Relaxed structures from a DFT study of these cases:
- Mg (P63/mmc)
- pseudomorphic Mg on Ti(0001)

They can include metastable forms and reference structures, such as a clean host or a free molecule. Learned potentials proposed many of the starting structures, and made any amorphous part.

Whole layers (MgTi8, net moment 2 μB), relaxed in r2SCAN+rVV10 with the first 2 atoms held:
9
Lattice="2.928 0 0 1.464 2.5357 0 0 0 38.2" pbc="T T F"
Ti 0 0 2
Ti 2.928 1.691 4.313
Ti 1.464 2.534 6.678
Ti 2.928 1.688 8.986
Ti 1.464 2.533 11.301
Ti 2.928 1.687 13.601
Ti 1.464 2.531 15.974
Ti 2.928 1.686 18.206
Mg 1.464 2.531 20.809

Whole layers (MgTi8, net moment 1.9 μB), relaxed in r2SCAN+rVV10 with the first 2 atoms held:
9
Lattice="2.928 0 0 1.464 2.5357 0 0 0 38.2" pbc="T T F"
Ti 0 0 2
Ti 2.928 1.691 4.313
Ti 1.464 2.535 6.679
Ti 2.928 1.689 8.986
Ti 1.464 2.534 11.303
Ti 2.928 1.688 13.6
Ti 1.464 2.532 15.974
Ti 2.928 1.687 18.205
Mg 1.464 0.841 20.816

Whole layers (MgTi8, net moment 0.7 μB), relaxed in PBEsol with the first 2 atoms held:
9
Lattice="2.9011 0 0 1.4506 2.5124 0 0 0 37.8489" pbc="T T F"
Ti 0 0 1.982
Ti 2.901 1.675 4.273
Ti 0 0 6.593
Ti 2.901 1.675 8.89
Ti 1.451 2.512 11.18
Ti 2.901 1.674 13.467
Ti 1.451 2.512 15.803
Ti 2.901 1.674 18.009
Mg 1.451 0.837 20.618

Whole layers (MgTi8, net moment 0.6 μB), relaxed in rev-vdW-DF2 with the first 2 atoms held:
9
Lattice="2.9159 0 0 1.458 2.5253 0 0 0 38.0422" pbc="T T F"
Ti 0 0 1.992
Ti 2.916 1.683 4.295
Ti 0 0 6.628
Ti 2.916 1.683 8.938
Ti 0 0 11.24
Ti 2.916 1.683 13.541
Ti 1.458 2.525 15.889
Ti 2.916 1.683 18.107
Mg 1.458 0.841 20.736

Whole layers (MgTi8, net moment 1.1 μB), relaxed in RPBE with the first 2 atoms held:
9
Lattice="2.9669 0 0 1.4835 2.5694 0 0 0 38.7077" pbc="T T F"
Ti 0 0 2.027
Ti 2.967 1.713 4.37
Ti 2.967 0.001 6.749
Ti 2.967 1.714 9.095
Ti 2.967 0.002 11.445
Ti 2.967 1.716 13.779
Ti 2.967 0.003 16.183
Ti 2.967 1.716 18.432
Mg 1.483 0.86 21.1

Whole layers (Mg2Ti8, net moment 1.3 μB), relaxed in r2SCAN+rVV10 with the first 2 atoms held:
10
Lattice="2.928 0 0 1.464 2.5357 0 0 0 38.2" pbc="T T F"
Ti 0 0 2
Ti 2.928 1.691 4.313
Ti 0 0 6.678
Ti 2.928 1.69 8.987
Ti 1.464 2.535 11.3
Ti 2.928 1.69 13.604
Ti 1.464 2.535 15.97
Ti 2.928 1.69 18.194
Mg 1.464 0.844 20.764
Mg 2.928 1.69 23.489

Whole layers (Mg2Ti8, net moment 1.3 μB), relaxed in r2SCAN+rVV10 with the first 2 atoms held:
10
Lattice="2.928 0 0 1.464 2.5357 0 0 0 38.2" pbc="T T F"
Ti 0 0 2
Ti 2.928 1.691 4.313
Ti 1.464 2.534 6.679
Ti 2.928 1.688 8.988
Ti 1.464 2.533 11.301
Ti 2.928 1.687 13.605
Ti 1.464 2.531 15.971
Ti 2.928 1.686 18.192
Mg 1.464 0.84 20.772
Mg 1.464 2.531 23.494

Whole layers (Mg2Ti8, net moment 0.7 μB), relaxed in PBEsol with the first 2 atoms held:
10
Lattice="2.9011 0 0 1.4506 2.5124 0 0 0 37.8489" pbc="T T F"
Ti 0 0 1.982
Ti 2.901 1.675 4.273
Ti 0 0 6.594
Ti 2.901 1.675 8.891
Ti 0 0 11.18
Ti 2.901 1.675 13.474
Ti 0 0 15.805
Ti 2.901 1.675 18.02
Mg 1.451 0.838 20.578
Mg 2.901 1.675 23.327

Whole layers (Mg2Ti8, net moment 0.6 μB), relaxed in rev-vdW-DF2 with the first 2 atoms held:
10
Lattice="2.9159 0 0 1.458 2.5253 0 0 0 38.0422" pbc="T T F"
Ti 0 0 1.992
Ti 2.916 1.683 4.295
Ti 2.916 0.001 6.629
Ti 2.916 1.685 8.939
Ti 2.916 0.002 11.239
Ti 2.916 1.686 13.547
Ti 2.916 0.003 15.89
Ti 2.916 1.687 18.118
Mg 1.458 0.845 20.69
Mg 2.916 1.687 23.466

Whole layers (Mg2Ti8, net moment 1.1 μB), relaxed in RPBE with the first 2 atoms held:
10
Lattice="2.9669 0 0 1.4835 2.5694 0 0 0 38.7077" pbc="T T F"
Ti 0 0 2.027
Ti 2.967 1.713 4.37
Ti 0 0 6.75
Ti 2.967 1.713 9.097
Ti 2.967 0.001 11.445
Ti 2.967 1.714 13.785
Ti 2.967 0.001 16.182
Ti 2.967 1.714 18.439
Mg 1.483 0.858 21.054
Mg 2.967 1.714 23.849

Whole layers (Mg3Ti8, net moment 1.3 μB), relaxed in r2SCAN+rVV10 with the first 2 atoms held:
11
Lattice="2.928 0 0 1.464 2.5357 0 0 0 38.2" pbc="T T F"
Ti 0 0 2
Ti 2.928 1.691 4.313
Ti 0 0 6.678
Ti 2.928 1.691 8.986
Ti 2.928 0.001 11.298
Ti 2.928 1.692 13.604
Ti 2.928 0.003 15.966
Ti 2.928 1.693 18.191
Mg 1.464 0.849 20.738
Mg 2.928 1.695 23.4
Mg 2.928 0.005 26.087

Whole layers (Mg3Ti8, net moment 1.3 μB), relaxed in r2SCAN+rVV10 with the first 2 atoms held:
11
Lattice="2.928 0 0 1.464 2.5357 0 0 0 38.2" pbc="T T F"
Ti 0 0 2
Ti 2.928 1.691 4.313
Ti 2.928 0.005 6.679
Ti 2.928 1.698 8.988
Ti 2.928 0.01 11.299
Ti 2.928 1.703 13.606
Ti 2.928 0.015 15.968
Ti 2.928 1.706 18.193
Mg 1.464 0.861 20.744
Mg 2.928 1.708 23.392
Mg 1.464 0.863 26.065

Whole layers (Mg3Ti8, net moment 0.7 μB), relaxed in PBEsol with the first 2 atoms held:
11
Lattice="2.9011 0 0 1.4506 2.5124 0 0 0 37.8489" pbc="T T F"
Ti 0 0 1.982
Ti 2.901 1.675 4.273
Ti 2.901 0.002 6.593
Ti 2.901 1.679 8.891
Ti 2.901 0.005 11.179
Ti 2.901 1.681 13.475
Ti 2.901 0.007 15.8
Ti 2.901 1.682 18.018
Mg 1.451 0.844 20.557
Mg 2.901 1.681 23.223
Mg 1.451 0.843 25.913

Whole layers (Mg3Ti8, net moment 0.6 μB), relaxed in rev-vdW-DF2 with the first 2 atoms held:
11
Lattice="2.9159 0 0 1.458 2.5253 0 0 0 38.0422" pbc="T T F"
Ti 0 0 1.992
Ti 2.916 1.683 4.295
Ti 1.458 2.522 6.629
Ti 2.916 1.678 8.939
Ti 1.458 2.519 11.239
Ti 2.916 1.676 13.548
Ti 1.458 2.516 15.886
Ti 2.916 1.675 18.117
Mg 1.458 0.832 20.669
Mg 2.916 1.674 23.349
Mg 1.458 0.832 26.068

Whole layers (Mg3Ti8, net moment 1.1 μB), relaxed in RPBE with the first 2 atoms held:
11
Lattice="2.9669 0 0 1.4835 2.5694 0 0 0 38.7077" pbc="T T F"
Ti 0 0 2.027
Ti 2.967 1.713 4.37
Ti 1.483 2.567 6.749
Ti 2.967 1.709 9.096
Ti 1.483 2.564 11.443
Ti 2.967 1.707 13.785
Ti 1.483 2.562 16.178
Ti 2.967 1.705 18.436
Mg 1.483 0.849 21.031
Mg 2.967 1.705 23.738
Mg 1.483 0.848 26.478

Whole layers (MgTi8, net moment 2.5 μB), relaxed in r2SCAN+rVV10 with the first 2 atoms held:
9
Lattice="2.928 0 0 1.464 2.5357 0 0 0 38.2" pbc="T T F"
Ti 0 0 2
Ti 2.928 1.691 4.313
Ti 1.464 2.531 6.684
Ti 2.928 1.682 8.991
Ti 1.464 2.525 11.291
Ti 2.928 1.677 13.657
Ti 1.464 2.521 15.882
Mg 2.928 1.674 18.486
Ti 1.464 2.517 21.036

Whole layers (MgTi8, net moment 2.4 μB), relaxed in r2SCAN+rVV10 with the first 2 atoms held:
9
Lattice="2.928 0 0 1.464 2.5357 0 0 0 38.2" pbc="T T F"
Ti 0 0 2
Ti 2.928 1.691 4.313
Ti 2.928 0.001 6.685
Ti 2.928 1.691 8.989
Ti 2.928 0.001 11.291
Ti 2.928 1.691 13.656
Ti 0 0 15.875
Mg 2.928 1.691 18.457
Ti 1.464 0.846 21.001

Whole layers (MgTi8, net moment 1.6 μB), relaxed in PBEsol with the first 2 atoms held:
9
Lattice="2.9011 0 0 1.4506 2.5124 0 0 0 37.8489" pbc="T T F"
Ti 0 0 1.982
Ti 2.901 1.675 4.273
Ti 0 0 6.6
Ti 2.901 1.675 8.889
Ti 0 0 11.18
Ti 2.901 1.675 13.505
Ti 0 0 15.716
Mg 2.901 1.675 18.291
Ti 1.451 0.837 20.821

Whole layers (MgTi8, net moment 1.6 μB), relaxed in rev-vdW-DF2 with the first 2 atoms held:
9
Lattice="2.9159 0 0 1.458 2.5253 0 0 0 38.0422" pbc="T T F"
Ti 0 0 1.992
Ti 2.916 1.683 4.295
Ti 0 0 6.635
Ti 2.916 1.684 8.937
Ti 0 0 11.24
Ti 2.916 1.684 13.576
Ti 0 0 15.8
Mg 2.916 1.684 18.386
Ti 1.458 0.842 20.928

Whole layers (MgTi8, net moment 2.1 μB), relaxed in RPBE with the first 2 atoms held:
9
Lattice="2.9669 0 0 1.4835 2.5694 0 0 0 38.7077" pbc="T T F"
Ti 0 0 2.027
Ti 2.967 1.713 4.37
Ti 0 0 6.754
Ti 2.967 1.713 9.096
Ti 0 0 11.434
Ti 2.967 1.713 13.828
Ti 0 0 16.079
Mg 2.967 1.713 18.705
Ti 1.483 0.856 21.282
